Relaxed structures from a DFT study of interstitial H in amorphous In-Zn oxide (In:Zn = 1:1)

They can include metastable forms and reference structures, such as a clean host or a free molecule. Learned potentials proposed many of the starting structures, and made any amorphous part.

A periodic cell (HIn36O90Zn36, charge -1), relaxed in HSE06:
163
Lattice="12.7562 0 0 0 12.7562 0 0 0 12.7562" pbc="T T T"
O 0.436 7.15 0.106
In 4.786 7.662 0.192
In 8.954 0.909 0.327
O 10.893 12.296 0.314
O 6.818 1.616 0.576
O 2.136 3.824 0.624
In 8.467 6.167 0.564
O 3.887 11.14 0.682
O 6.851 7.471 0.791
O 3.439 1.055 0.873
In 5.429 12.732 0.924
Zn 4.109 4.353 0.966
In 10.813 4.154 1.065
O 3.64 6.161 1.086
O 10.604 6.275 1.138
In 11.073 10.328 1.123
In 2.009 12.234 1.11
O 10.393 2.139 1.193
O 9.145 9.567 1.226
O 0.571 10.479 1.204
O 6.6 10.943 1.224
Zn 11.749 0.757 1.565
O 7.787 4.564 1.653
O 0.785 1.273 1.928
Zn 6.748 3.021 1.925
O 8.683 0.26 2.218
In 12.702 6.792 2.249
O 4.816 8.309 2.249
Zn 4.961 10.227 2.203
O 4.859 3.354 2.435
O 12.576 4.67 2.409
In 1.45 3.41 2.516
O 11.703 8.589 2.458
In 8.237 11.065 2.613
Zn 3.846 1.725 2.702
O 1.707 7.919 2.724
O 8.591 6.867 2.882
O 5.024 0.267 3.08
In 3.431 6.89 3.063
In 6.631 7.518 3.137
In 0.897 9.744 3.125
O 10.298 10.649 3.227
O 10.181 3.733 3.3
O 1.95 11.699 3.308
In 9.659 1.692 3.4
Zn 8.593 4.958 3.368
In 9.729 8.552 3.357
O 11.438 0.43 3.604
O 7.528 2.335 3.622
O 7.666 9.313 3.578
O 2.373 2.059 3.946
O 2.52 4.863 3.913
O 5.197 6.061 3.912
Zn 6.618 0.638 4.07
In 0.719 0.711 4.053
Zn 4.536 4.248 4.115
O 4.839 10.387 4.104
H 10.468 6.08 4.353
Zn 3.726 11.868 4.353
In 11.704 4.609 4.452
O 0.071 6.463 4.524
O 7.643 11.86 4.575
Zn 11.202 11.455 4.692
O 12.699 9.753 4.934
O 0.063 2.848 5.037
O 8.112 4.998 5.237
In 6.549 10.022 5.257
Zn 1.759 6.376 5.482
O 6.587 7.864 5.474
Zn 12.024 7.957 5.548
O 10.079 8.299 5.524
O 9.488 1.642 5.581
In 7.752 3.005 5.581
O 3.279 7.519 5.569
In 2.176 3.358 5.725
Zn 9.562 6.307 5.731
O 4.316 3.308 5.772
Zn 5.033 6.677 5.805
O 0.468 12.444 5.896
O 6.71 1.19 6.103
O 3.636 12.737 6.119
Zn 4.79 1.546 6.326
Zn 11.254 2.31 6.253
Zn 1.009 10.501 6.289
In 8.522 12.533 6.411
O 10.922 4.296 6.542
O 10.449 11.496 6.488
O 1.605 5.021 6.881
O 8.005 10.484 6.861
Zn 1.924 0.365 6.997
Zn 7.369 7.102 7.048
Zn 3.729 8.811 6.985
Zn 9.735 9.607 6.988
O 5.28 10.066 6.98
O 12.485 7.126 7.277
O 2.608 10.404 7.295
Zn 12.399 5.205 7.463
O 2.022 2.251 7.564
O 7.505 3.441 7.587
O 5.669 6.224 7.615
O 9.071 6.315 7.644
Zn 9.298 4.374 7.763
O 11.451 1.374 7.917
O 12.708 10.1 7.996
In 4.355 11.661 7.992
In 11.874 12.023 7.956
O 4.915 1.026 8.318
Zn 6.826 9.983 8.269
Zn 6.835 1.684 8.383
O 8.298 0.385 8.506
In 6.054 4.495 8.654
O 1.014 12.704 8.747
Zn 2.054 4.744 8.765
O 7.378 8.245 8.778
O 3.914 8.197 8.88
In 12.081 8.229 8.919
O 10.143 9.008 8.933
Zn 3.559 2.221 8.957
O 3.99 4.121 9.03
Zn 1.692 10.243 9.027
In 0.434 2.038 9.115
O 0.087 4.121 9.071
O 9.702 3.468 9.431
O 5.898 11.153 9.429
In 10.001 1.301 9.551
In 9.02 7.168 9.63
In 5.734 7.433 9.642
O 7.31 5.714 9.943
O 3.196 11.267 9.869
O 10.958 12.015 9.883
O 6.645 2.894 10.05
O 11.119 6.541 10.12
O 0.994 8.711 10.147
O 2.284 1.905 10.437
In 2.75 7.531 10.415
In 7.369 12.212 10.409
Zn 10.21 10.308 10.506
Zn 2.068 12.714 10.463
In 11.278 4.244 10.557
O 2.103 5.565 10.594
O 11.758 1.85 10.687
Zn 8.16 4.008 10.702
Zn 3.955 4.731 10.906
O 8.622 0.981 11.118
O 4.624 6.529 11.114
O 8.444 10.642 11.184
In 4.527 10.696 11.371
O 5.775 9.034 11.53
Zn 11.997 12.747 11.471
Zn 5.92 2.06 11.628
O 5.594 12.707 11.556
O 9.006 7.61 11.718
O 11.529 9.371 11.938
O 9.423 4.571 12.03
O 3.018 8.86 12.027
O 1.052 12.188 11.969
O 4.519 3.358 12.072
In 11.136 7.246 12.123
Zn 2.786 2.312 12.279
O 12.228 4.472 12.298
In 0.95 9.187 12.322
Zn 1.201 5.282 12.365
In 7.668 9.261 12.557

A periodic cell (HIn36O90Zn36, charge +1), relaxed in r2SCAN:
163
Lattice="12.7562 0 0 0 12.7562 0 0 0 12.7562" pbc="T T T"
In 8.327 5.972 0.169
O 0.507 7.233 0.169
In 8.978 0.969 0.301
In 4.735 7.658 0.26
O 10.908 12.31 0.299
O 6.834 1.648 0.567
O 2.095 3.834 0.581
O 3.956 11.119 0.714
O 6.934 7.425 0.826
O 3.457 1.045 0.851
In 5.476 12.721 0.913
Zn 4.087 4.392 0.967
H 9.599 8.242 0.987
In 10.802 4.234 1.086
O 10.334 6.341 1.08
In 11.158 10.352 1.118
In 2.038 12.232 1.113
O 10.427 2.185 1.222
O 3.579 6.178 1.2
O 9.312 9.157 1.173
O 6.717 10.868 1.18
O 0.601 10.515 1.269
Zn 11.778 0.774 1.544
O 7.638 4.711 1.677
O 0.817 1.266 1.904
Zn 6.725 3.052 1.902
O 8.682 0.3 2.197
Zn 5.006 10.213 2.202
In 0.066 6.843 2.294
O 4.905 8.292 2.29
O 4.836 3.36 2.424
O 12.588 4.718 2.379
In 1.488 3.433 2.515
O 11.748 8.61 2.474
Zn 3.866 1.702 2.685
In 8.181 11.151 2.694
In 6.775 7.431 3.043
O 1.752 7.93 2.955
O 5.061 0.243 3.051
O 10.255 10.715 3.108
In 3.518 6.923 3.202
In 0.963 9.794 3.188
O 10.198 3.821 3.286
Zn 8.54 4.889 3.345
O 2.008 11.72 3.337
In 9.68 1.719 3.397
O 8.797 6.841 3.482
In 9.846 8.644 3.467
O 7.716 9.299 3.523
O 11.449 0.426 3.576
O 7.533 2.367 3.599
O 2.421 2.066 3.935
O 5.33 6.028 3.937
O 2.513 4.885 3.956
In 0.74 0.73 4.063
Zn 6.602 0.672 4.088
Zn 4.587 4.234 4.12
O 4.89 10.363 4.099
Zn 3.77 11.841 4.359
In 11.742 4.546 4.466
O 12.637 6.45 4.538
O 7.612 11.861 4.598
Zn 11.215 11.482 4.652
O 12.615 9.795 4.934
O 0.091 2.779 5.008
O 8.228 4.901 5.258
In 6.582 9.952 5.267
Zn 1.708 6.374 5.466
Zn 8.898 6.711 5.527
O 3.335 7.435 5.548
O 6.793 7.784 5.534
O 9.498 1.637 5.57
In 7.713 2.963 5.607
O 10.096 8.332 5.582
In 2.225 3.353 5.728
Zn 12.02 7.988 5.651
O 4.384 3.315 5.785
Zn 5.138 6.625 5.813
O 0.475 12.427 5.898
O 6.699 1.151 6.107
O 3.658 12.706 6.107
Zn 4.775 1.534 6.342
Zn 11.266 2.294 6.251
Zn 1.025 10.483 6.262
O 10.45 11.49 6.445
In 8.531 12.525 6.421
O 10.984 4.293 6.475
O 1.599 5.014 6.857
O 8.017 10.458 6.87
Zn 1.948 0.342 6.985
Zn 3.746 8.713 7.019
O 5.305 9.971 6.992
Zn 9.767 9.638 7.054
O 2.625 10.325 7.247
O 12.61 7.132 7.286
Zn 7.264 7.198 7.307
Zn 12.399 5.216 7.456
O 2.063 2.225 7.554
O 7.483 3.451 7.605
Zn 9.298 4.462 7.581
O 9.025 6.382 7.606
O 5.6 6.249 7.676
O 11.476 1.364 7.904
In 11.892 12.01 7.922
O 12.714 10.081 7.96
In 4.365 11.611 7.97
O 4.914 0.985 8.315
Zn 6.846 9.995 8.29
Zn 6.817 1.664 8.373
O 8.295 0.369 8.502
In 6.013 4.493 8.673
Zn 2.049 4.755 8.748
O 1.035 12.678 8.732
O 3.926 8.214 8.944
In 12.091 8.231 8.918
O 7.368 8.297 8.945
O 10.151 9.038 8.947
Zn 3.575 2.182 8.978
O 0.107 4.106 9.044
O 3.945 4.098 9.046
Zn 1.706 10.221 8.985
In 0.468 2.021 9.093
O 9.721 3.49 9.289
In 10.017 1.308 9.51
O 5.905 11.123 9.469
In 9.065 7.15 9.6
In 5.724 7.446 9.8
O 3.199 11.24 9.831
O 10.967 12.02 9.871
O 6.584 2.841 10.02
O 7.286 5.69 10.029
O 11.145 6.531 10.057
O 0.994 8.738 10.148
In 7.389 12.226 10.416
O 2.287 1.853 10.456
In 11.287 4.194 10.503
In 2.719 7.526 10.45
Zn 10.235 10.308 10.53
Zn 2.068 12.67 10.455
Zn 8.171 3.854 10.552
O 2.065 5.554 10.598
O 11.778 1.875 10.702
Zn 3.903 4.703 10.917
O 8.627 1.052 11.086
O 4.572 6.492 11.219
O 8.507 10.707 11.306
In 4.519 10.673 11.352
Zn 12.019 12.72 11.44
Zn 5.896 2.057 11.631
O 5.764 8.978 11.562
O 5.603 12.709 11.558
O 9.004 7.603 11.654
O 11.526 9.364 11.949
O 1.055 11.974 11.921
O 9.374 4.366 11.969
O 3.035 8.908 12.037
O 4.52 3.368 12.102
In 11.251 7.127 12.1
Zn 2.795 2.311 12.276
O 12.108 4.811 12.255
In 0.961 9.359 12.256
Zn 1.213 5.338 12.397
In 7.644 9.25 12.521

A periodic cell (HIn36O90Zn36, charge +1), relaxed in HSE06:
163
Lattice="12.7562 0 0 0 12.7562 0 0 0 12.7562" pbc="T T T"
In 8.325 5.961 0.198
O 0.469 7.154 0.2
In 8.962 0.983 0.316
In 4.714 7.663 0.251
O 10.905 12.29 0.319
O 6.837 1.659 0.578
O 2.089 3.823 0.596
O 3.971 11.127 0.689
O 6.93 7.429 0.799
O 3.463 1.041 0.863
In 5.477 12.732 0.914
Zn 4.08 4.38 0.974
H 9.591 8.263 0.957
In 10.808 4.216 1.077
O 10.321 6.302 1.078
In 11.17 10.337 1.105
In 2.043 12.236 1.106
O 10.42 2.184 1.214
O 3.619 6.176 1.22
O 9.309 9.171 1.15
O 0.622 10.467 1.225
O 6.739 10.889 1.185
Zn 11.766 0.765 1.56
O 7.615 4.741 1.715
O 0.802 1.278 1.932
Zn 6.725 3.066 1.921
O 8.693 0.299 2.204
Zn 5.039 10.226 2.196
In 0.068 6.824 2.329
O 4.91 8.307 2.267
O 4.834 3.363 2.437
O 12.588 4.71 2.378
In 1.471 3.419 2.517
O 11.74 8.584 2.465
Zn 3.874 1.702 2.695
In 8.199 11.149 2.697
O 1.752 7.928 2.942
O 5.079 0.246 3.045
In 6.774 7.437 2.984
O 10.264 10.695 3.098
In 3.533 6.95 3.19
In 0.964 9.789 3.167
O 10.218 3.802 3.282
O 2.005 11.705 3.305
In 9.684 1.713 3.405
Zn 8.576 4.891 3.362
O 8.767 6.853 3.464
In 9.841 8.637 3.453
O 7.709 9.295 3.511
O 11.446 0.422 3.59
O 7.553 2.37 3.606
O 2.411 2.073 3.928
O 5.34 6.061 3.929
O 2.509 4.895 3.954
In 0.739 0.731 4.057
Zn 6.629 0.662 4.08
Zn 4.562 4.264 4.114
O 4.921 10.373 4.096
Zn 3.774 11.83 4.355
In 11.745 4.528 4.469
O 12.637 6.426 4.541
O 7.641 11.852 4.6
Zn 11.219 11.469 4.657
O 12.649 9.779 4.921
O 0.095 2.776 5.003
O 8.305 4.88 5.292
In 6.598 9.95 5.268
Zn 1.744 6.343 5.441
Zn 8.812 6.769 5.512
O 3.348 7.451 5.537
O 9.498 1.63 5.57
In 7.726 2.953 5.605
O 6.849 7.793 5.582
Zn 12.014 7.97 5.645
O 10.097 8.342 5.557
In 2.221 3.345 5.724
O 4.362 3.3 5.762
Zn 5.161 6.659 5.799
O 0.489 12.427 5.877
O 6.706 1.15 6.092
O 3.653 12.694 6.108
Zn 4.778 1.524 6.329
Zn 11.268 2.288 6.261
Zn 1.011 10.49 6.284
In 8.536 12.524 6.427
O 11.007 4.285 6.47
O 10.46 11.497 6.459
O 1.607 5.008 6.848
O 8.018 10.469 6.873
Zn 1.94 0.346 6.982
Zn 3.743 8.726 7.028
Zn 9.766 9.638 7.044
O 5.305 9.988 6.982
O 12.594 7.142 7.298
O 2.622 10.332 7.276
Zn 12.413 5.221 7.448
Zn 7.243 7.186 7.375
O 2.049 2.228 7.545
Zn 9.289 4.496 7.53
O 7.455 3.456 7.584
O 9.02 6.413 7.624
O 5.579 6.243 7.662
O 11.473 1.353 7.913
O 12.715 10.092 7.986
In 4.36 11.612 7.972
In 11.885 12.011 7.953
O 4.904 0.982 8.301
Zn 6.834 9.998 8.285
Zn 6.811 1.669 8.371
O 8.297 0.38 8.503
In 6.003 4.495 8.65
Zn 2.053 4.742 8.744
O 1.027 12.689 8.737
In 12.099 8.23 8.929
O 10.167 9.037 8.948
Zn 3.569 2.188 8.962
O 0.108 4.104 9.042
O 3.955 4.101 9.039
O 3.941 8.203 8.952
O 7.358 8.318 8.987
Zn 1.706 10.224 9.013
In 0.464 2.024 9.094
O 9.711 3.505 9.265
In 10.004 1.322 9.508
O 5.907 11.149 9.46
In 9.071 7.172 9.604
In 5.727 7.446 9.821
O 3.201 11.252 9.86
O 10.967 12.029 9.888
O 6.585 2.85 10.014
O 7.256 5.704 9.984
O 11.137 6.537 10.069
O 0.997 8.717 10.164
O 2.285 1.886 10.438
In 2.733 7.517 10.436
In 7.402 12.22 10.419
Zn 8.163 3.903 10.514
In 11.274 4.184 10.474
Zn 10.238 10.31 10.529
Zn 2.065 12.693 10.46
O 2.073 5.56 10.595
O 11.752 1.907 10.676
Zn 3.913 4.703 10.908
O 8.647 1.012 11.101
O 4.58 6.493 11.221
O 8.49 10.674 11.274
In 4.546 10.711 11.351
Zn 11.998 0.011 11.462
Zn 5.911 2.078 11.637
O 5.742 8.999 11.577
O 5.634 12.705 11.569
O 8.99 7.579 11.658
O 9.334 4.373 11.973
O 11.536 9.309 11.969
O 1.05 12.192 11.981
O 4.509 3.367 12.101
In 11.218 7.087 12.107
O 3.009 8.841 12.062
O 12.078 4.772 12.231
Zn 2.791 2.299 12.28
In 0.95 9.182 12.32
Zn 1.186 5.282 12.367
In 7.635 9.247 12.511

A periodic cell (HIn36O90Zn36, charge +1), relaxed in r2SCAN:
163
Lattice="12.7562 0 0 0 12.7562 0 0 0 12.7562" pbc="T T T"
O 0.507 7.236 0.084
In 9.012 0.923 0.268
In 8.435 6.033 0.3
In 4.728 7.657 0.297
O 10.946 12.32 0.263
O 6.872 1.628 0.542
O 2.13 3.797 0.54
O 3.939 11.098 0.698
O 3.47 1.021 0.846
O 6.942 7.431 0.866
In 5.477 12.711 0.901
In 10.868 4.147 1.034
Zn 4.106 4.373 0.955
O 10.54 6.273 1.117
In 11.119 10.36 1.073
In 2.063 12.179 1.114
O 10.458 2.133 1.176
O 3.534 6.149 1.175
O 9.197 9.539 1.232
O 0.622 10.491 1.239
O 6.627 10.883 1.178
Zn 11.808 0.746 1.544
O 7.625 4.733 1.698
O 0.86 1.209 1.886
Zn 6.773 3.029 1.861
In 12.623 6.775 2.12
O 8.686 0.265 2.156
Zn 5.003 10.185 2.221
O 4.781 8.253 2.326
O 4.886 3.328 2.386
O 12.645 4.624 2.422
O 11.731 8.646 2.367
In 1.559 3.36 2.469
In 8.23 11.08 2.578
Zn 3.904 1.681 2.683
O 5.068 0.21 3.05
In 6.708 7.415 3.039
In 0.914 9.671 3.12
O 10.162 3.744 3.22
In 3.369 6.788 3.211
O 1.511 7.683 3.161
O 10.324 10.745 3.188
In 9.772 8.688 3.281
O 2.007 11.63 3.34
In 9.667 1.653 3.37
Zn 8.542 4.857 3.358
O 8.822 6.827 3.43
O 7.638 9.264 3.497
O 11.485 0.464 3.583
O 7.539 2.341 3.579
O 2.457 1.994 3.944
O 2.595 4.744 3.867
Zn 6.638 0.611 4.047
In 0.792 0.663 4.044
O 5.276 6.036 3.951
H 10.703 6.514 3.974
Zn 4.646 4.188 4.082
O 4.899 10.339 4.122
O 11.648 6.463 4.232
In 11.729 4.337 4.404
Zn 3.769 11.809 4.359
O 7.686 11.827 4.539
Zn 11.243 11.492 4.677
O 12.682 9.742 4.93
O 0.152 2.728 5.061
In 6.628 9.969 5.249
O 8.276 4.898 5.268
Zn 8.792 6.798 5.49
O 10.016 8.401 5.505
O 9.513 1.631 5.551
In 7.713 2.951 5.58
O 6.844 7.762 5.567
Zn 11.912 8.048 5.554
In 2.281 3.398 5.676
O 3.402 7.513 5.678
O 4.439 3.316 5.776
Zn 5.179 6.602 5.819
O 0.501 12.391 5.893
O 6.725 1.123 6.069
O 3.679 12.707 6.104
Zn 11.281 2.22 6.246
Zn 1.108 10.468 6.217
Zn 4.81 1.524 6.311
O 11.014 4.241 6.449
Zn 1.848 6.821 6.373
In 8.549 12.522 6.389
O 10.481 11.501 6.461
O 1.658 5.009 6.915
O 8.04 10.478 6.87
Zn 1.97 0.367 6.958
Zn 9.775 9.647 7.016
O 5.387 10.033 6.994
O 0.011 7.12 7.083
Zn 3.903 8.784 7.103
O 2.683 10.331 7.246
Zn 12.44 5.097 7.4
Zn 7.271 7.175 7.369
O 2.09 2.25 7.533
Zn 9.31 4.468 7.54
O 7.506 3.445 7.578
O 9.067 6.391 7.596
O 5.607 6.229 7.672
O 11.511 1.338 7.902
O 0.011 10.038 7.912
In 11.937 11.977 7.911
In 4.405 11.644 7.978
O 4.965 0.996 8.302
Zn 6.904 10.008 8.309
Zn 6.863 1.676 8.373
O 8.32 0.371 8.479
In 6.047 4.488 8.667
O 1.076 12.658 8.707
Zn 2.084 4.653 8.812
In 12.144 8.201 8.835
O 10.207 9.004 8.888
Zn 3.605 2.161 8.96
O 0.133 4.089 9.034
O 4.005 8.207 8.994
O 7.411 8.307 8.97
Zn 1.75 10.216 8.964
In 0.492 1.991 9.083
O 3.989 4.07 9.062
O 9.747 3.508 9.285
In 10.038 1.302 9.489
O 5.914 11.109 9.476
In 9.109 7.141 9.595
O 3.233 11.227 9.827
O 10.997 12.003 9.839
In 5.798 7.46 9.893
O 6.642 2.863 10.02
O 7.32 5.711 10
O 11.214 6.547 10.017
O 1.037 8.695 10.075
O 2.313 1.827 10.435
In 7.401 12.226 10.397
Zn 2.096 12.648 10.445
In 11.318 4.193 10.494
In 2.761 7.507 10.471
Zn 10.245 10.3 10.475
Zn 8.208 3.904 10.575
O 2.116 5.534 10.6
O 11.804 1.851 10.679
Zn 3.963 4.694 10.928
O 8.652 1.039 11.059
O 8.499 10.661 11.201
O 4.609 6.48 11.26
In 4.551 10.657 11.358
Zn 12.044 12.697 11.41
O 5.614 12.715 11.539
Zn 5.942 2.046 11.612
O 5.808 8.966 11.608
O 9.07 7.579 11.678
O 11.546 9.399 11.874
O 1.071 11.888 11.874
O 9.409 4.427 11.991
O 3.041 8.906 12.026
O 4.561 3.342 12.095
In 11.232 7.224 12.073
O 12.193 4.692 12.241
In 0.97 9.435 12.169
Zn 2.841 2.279 12.253
Zn 1.253 5.328 12.383
In 7.712 9.265 12.568

A periodic cell (HIn36O90Zn36, charge +1), relaxed in HSE06:
163
Lattice="12.7562 0 0 0 12.7562 0 0 0 12.7562" pbc="T T T"
O 0.473 7.208 0.081
In 9.003 0.931 0.28
In 8.437 6.033 0.311
In 4.724 7.665 0.288
O 10.945 12.303 0.277
O 6.875 1.629 0.552
O 2.128 3.797 0.554
O 3.949 11.099 0.68
O 3.468 1.005 0.841
O 6.95 7.434 0.858
In 5.478 12.712 0.903
In 10.866 4.14 1.019
Zn 4.109 4.357 0.955
O 10.54 6.255 1.099
In 11.118 10.35 1.08
In 2.064 12.166 1.101
O 10.45 2.136 1.165
O 3.574 6.144 1.166
O 9.195 9.549 1.239
O 0.626 10.459 1.232
O 6.642 10.901 1.193
Zn 11.797 0.747 1.548
O 7.632 4.739 1.703
O 0.856 1.193 1.877
Zn 6.774 3.035 1.877
In 12.614 6.772 2.116
O 8.707 0.262 2.162
Zn 5.018 10.191 2.22
O 4.786 8.258 2.306
O 4.885 3.327 2.395
O 12.635 4.631 2.419
O 11.716 8.631 2.373
In 1.544 3.375 2.471
In 8.24 11.083 2.589
Zn 3.9 1.677 2.674
O 5.078 0.219 3.042
In 6.704 7.431 3.018
O 1.525 7.686 3.103
In 0.915 9.661 3.113
O 10.175 3.731 3.213
In 3.371 6.786 3.17
O 10.331 10.735 3.195
In 9.767 8.692 3.29
O 2.009 11.618 3.317
In 9.67 1.653 3.373
Zn 8.563 4.861 3.358
O 8.804 6.839 3.423
O 7.637 9.266 3.502
O 11.489 0.476 3.588
O 7.558 2.343 3.586
O 2.433 2.009 3.916
O 2.582 4.758 3.856
O 5.264 6.066 3.942
Zn 6.653 0.611 4.043
In 0.801 0.653 4.015
H 10.716 6.523 3.991
Zn 4.618 4.211 4.077
O 4.92 10.349 4.121
O 11.656 6.449 4.238
In 11.72 4.333 4.401
Zn 3.773 11.805 4.36
O 7.699 11.827 4.545
Zn 11.24 11.51 4.681
O 12.723 9.712 4.926
O 0.154 2.747 5.049
O 8.31 4.883 5.274
In 6.632 9.974 5.253
O 9.519 1.621 5.548
Zn 8.765 6.813 5.483
O 10.027 8.397 5.497
In 7.74 2.942 5.582
O 6.856 7.775 5.595
Zn 11.921 8.04 5.559
In 2.265 3.391 5.669
O 3.395 7.542 5.714
O 4.398 3.3 5.752
Zn 5.17 6.642 5.81
O 0.506 12.397 5.862
O 6.732 1.133 6.061
O 3.674 12.707 6.106
Zn 11.291 2.214 6.25
Zn 1.099 10.481 6.233
Zn 4.813 1.522 6.307
O 11.025 4.235 6.446
Zn 1.861 6.799 6.39
In 8.548 12.523 6.396
O 10.483 11.509 6.469
O 1.655 4.994 6.914
O 8.04 10.488 6.868
Zn 1.958 0.367 6.951
Zn 9.771 9.649 7.006
O 5.384 10.064 6.99
O 0.015 7.122 7.104
Zn 3.9 8.815 7.126
O 2.68 10.358 7.272
Zn 12.445 5.091 7.406
Zn 7.253 7.149 7.398
O 2.071 2.248 7.532
Zn 9.308 4.481 7.525
O 7.494 3.45 7.567
O 9.059 6.4 7.608
O 5.593 6.207 7.655
O 11.509 1.327 7.908
O 0.003 10.044 7.921
In 11.925 11.973 7.929
In 4.406 11.657 7.985
O 4.959 1 8.295
Zn 6.894 10.008 8.302
Zn 6.864 1.681 8.376
O 8.325 0.38 8.482
In 6.044 4.488 8.657
O 1.065 12.653 8.707
Zn 2.086 4.637 8.815
In 12.152 8.203 8.841
O 10.221 8.997 8.886
Zn 3.592 2.162 8.954
O 0.133 4.077 9.042
O 4.023 8.201 9.008
O 7.402 8.311 8.98
Zn 1.744 10.237 8.98
In 0.486 1.982 9.084
O 3.998 4.065 9.063
O 9.752 3.507 9.284
In 10.036 1.299 9.494
O 5.925 11.131 9.471
In 9.111 7.16 9.592
O 3.248 11.24 9.845
O 10.991 11.996 9.843
In 5.805 7.471 9.911
O 6.649 2.872 10.021
O 7.305 5.722 9.972
O 11.208 6.559 10.028
O 1.04 8.695 10.079
O 2.303 1.829 10.432
In 7.413 12.212 10.409
In 11.315 4.179 10.486
In 2.771 7.515 10.467
Zn 10.241 10.294 10.479
Zn 2.087 12.649 10.453
Zn 8.21 3.939 10.553
O 2.127 5.553 10.591
O 11.796 1.842 10.664
Zn 3.976 4.705 10.921
O 8.67 0.998 11.072
O 8.485 10.633 11.192
O 4.62 6.491 11.259
In 4.569 10.679 11.359
Zn 12.033 12.689 11.421
Zn 5.952 2.055 11.619
O 5.8 8.983 11.624
O 5.641 12.704 11.553
O 9.059 7.569 11.676
O 11.546 9.383 11.891
O 1.07 11.913 11.893
O 9.393 4.441 11.994
O 3.021 8.877 12.039
O 4.55 3.34 12.085
In 11.207 7.227 12.071
O 12.189 4.631 12.229
In 0.96 9.373 12.193
Zn 2.835 2.277 12.259
Zn 1.232 5.301 12.352
In 7.711 9.268 12.58

A periodic cell (HIn36O90Zn36, charge +1), relaxed in r2SCAN:
163
Lattice="12.7562 0 0 0 12.7562 0 0 0 12.7562" pbc="T T T"
H 11.897 5.248 0.036
O 0.495 7.25 0.077
In 4.669 7.706 0.239
In 8.989 0.803 0.316
O 10.925 12.369 0.286
O 6.866 1.614 0.549
O 2.161 3.846 0.592
O 3.924 11.139 0.716
O 6.832 7.283 0.757
O 3.485 1.077 0.867
In 5.472 12.718 0.939
Zn 4.106 4.411 0.994
O 10.829 6.188 1.088
In 2.052 12.237 1.139
In 10.307 4.178 1.211
O 3.519 6.19 1.158
In 11.091 10.421 1.157
O 6.626 10.881 1.21
O 10.328 2.131 1.272
O 9.187 9.503 1.253
O 0.564 10.549 1.276
Zn 11.787 0.839 1.545
O 8.024 4.529 1.452
O 0.836 1.244 1.886
Zn 6.82 3.012 1.886
O 8.633 0.226 2.229
In 12.725 6.74 2.233
Zn 4.974 10.231 2.234
O 4.855 8.307 2.26
O 4.955 3.403 2.407
O 11.738 8.589 2.385
In 1.465 3.387 2.481
O 12.567 4.594 2.451
In 8.217 11.032 2.647
Zn 3.926 1.761 2.695
In 6.734 7.43 2.93
O 1.683 7.846 2.934
O 5.058 0.259 3.081
In 3.491 6.912 3.188
In 0.896 9.721 3.152
O 10.308 10.687 3.231
Zn 8.425 4.866 3.35
O 8.742 6.795 3.348
In 9.815 8.588 3.301
O 1.993 11.687 3.345
In 9.66 1.636 3.432
O 10.097 3.779 3.401
O 7.647 9.229 3.546
O 11.466 0.429 3.58
O 7.545 2.361 3.618
O 2.434 2.063 3.907
O 5.344 6.065 3.913
O 2.562 4.881 3.951
Zn 6.644 0.627 4.078
In 0.761 0.703 4.064
Zn 4.621 4.258 4.118
O 4.864 10.341 4.133
Zn 3.753 11.834 4.359
In 11.748 4.49 4.459
O 12.622 6.407 4.545
O 7.631 11.812 4.589
Zn 11.264 11.453 4.7
O 12.636 9.714 4.948
O 0.116 2.733 5.044
O 8.015 4.957 5.222
In 6.585 9.93 5.275
Zn 1.72 6.34 5.403
Zn 8.737 6.762 5.42
O 10.033 8.269 5.502
O 9.5 1.611 5.603
In 7.743 2.978 5.64
O 3.377 7.385 5.57
O 6.84 7.751 5.637
Zn 11.957 7.92 5.635
In 2.242 3.342 5.708
O 4.396 3.294 5.748
Zn 5.195 6.599 5.857
O 0.495 12.38 5.895
O 6.738 1.155 6.121
O 3.677 12.708 6.109
Zn 11.286 2.261 6.245
Zn 1.063 10.418 6.235
Zn 4.802 1.528 6.323
In 8.547 12.488 6.417
O 10.965 4.252 6.475
O 10.471 11.463 6.478
O 1.608 5.009 6.84
O 8.04 10.434 6.876
Zn 1.966 0.333 6.981
Zn 3.76 8.709 6.998
Zn 9.782 9.588 6.994
O 5.333 9.952 7.008
O 2.655 10.329 7.233
O 12.523 7.102 7.311
Zn 12.408 5.184 7.424
Zn 7.322 7.164 7.394
O 2.097 2.226 7.556
O 7.525 3.468 7.657
Zn 9.354 4.424 7.668
O 9.035 6.316 7.746
O 5.668 6.22 7.794
O 11.556 1.335 7.882
O 12.749 10.051 7.944
In 11.957 11.981 7.898
In 4.392 11.607 7.963
O 4.95 0.987 8.307
Zn 6.84 1.664 8.324
Zn 6.879 9.993 8.303
O 8.333 0.371 8.519
Zn 2.099 4.759 8.717
O 1.085 12.662 8.732
In 6.139 4.514 8.868
O 3.911 8.242 8.936
In 12.113 8.233 8.942
Zn 3.62 2.198 8.963
O 0.126 4.12 9.045
O 7.401 8.31 9.005
O 10.17 9.044 8.954
Zn 1.732 10.249 8.973
In 0.516 2.029 9.099
O 4.013 4.101 9.063
O 9.817 3.413 9.319
In 10.132 1.241 9.482
O 5.931 11.141 9.46
In 9.117 7.198 9.65
In 5.703 7.522 9.824
O 3.237 11.246 9.824
O 11.025 12.015 9.856
O 6.64 2.791 10.07
O 11.169 6.576 10.233
O 0.993 8.793 10.158
O 7.236 5.797 10.354
In 2.688 7.554 10.433
In 7.384 12.299 10.389
O 2.343 1.852 10.458
In 11.336 4.29 10.509
Zn 10.198 10.37 10.501
Zn 2.113 12.674 10.459
O 2.07 5.566 10.565
O 11.859 1.837 10.701
Zn 8.386 3.28 10.721
Zn 3.901 4.736 10.915
O 8.691 1.177 11.091
O 4.528 6.54 11.211
O 8.502 10.814 11.32
In 4.538 10.695 11.364
Zn 12.088 12.72 11.445
O 5.805 9.021 11.593
O 5.604 12.729 11.557
Zn 5.829 2.033 11.658
O 8.988 7.638 11.727
O 9.47 4.4 11.885
O 11.51 9.518 11.939
O 1.102 11.932 11.914
O 3.04 8.942 12.019
O 4.557 3.419 12.104
In 11.096 7.458 12.225
Zn 2.823 2.329 12.276
O 12.324 4.497 12.327
In 0.967 9.434 12.252
Zn 1.371 5.436 12.436
In 7.948 5.856 12.453
In 7.688 9.293 12.583
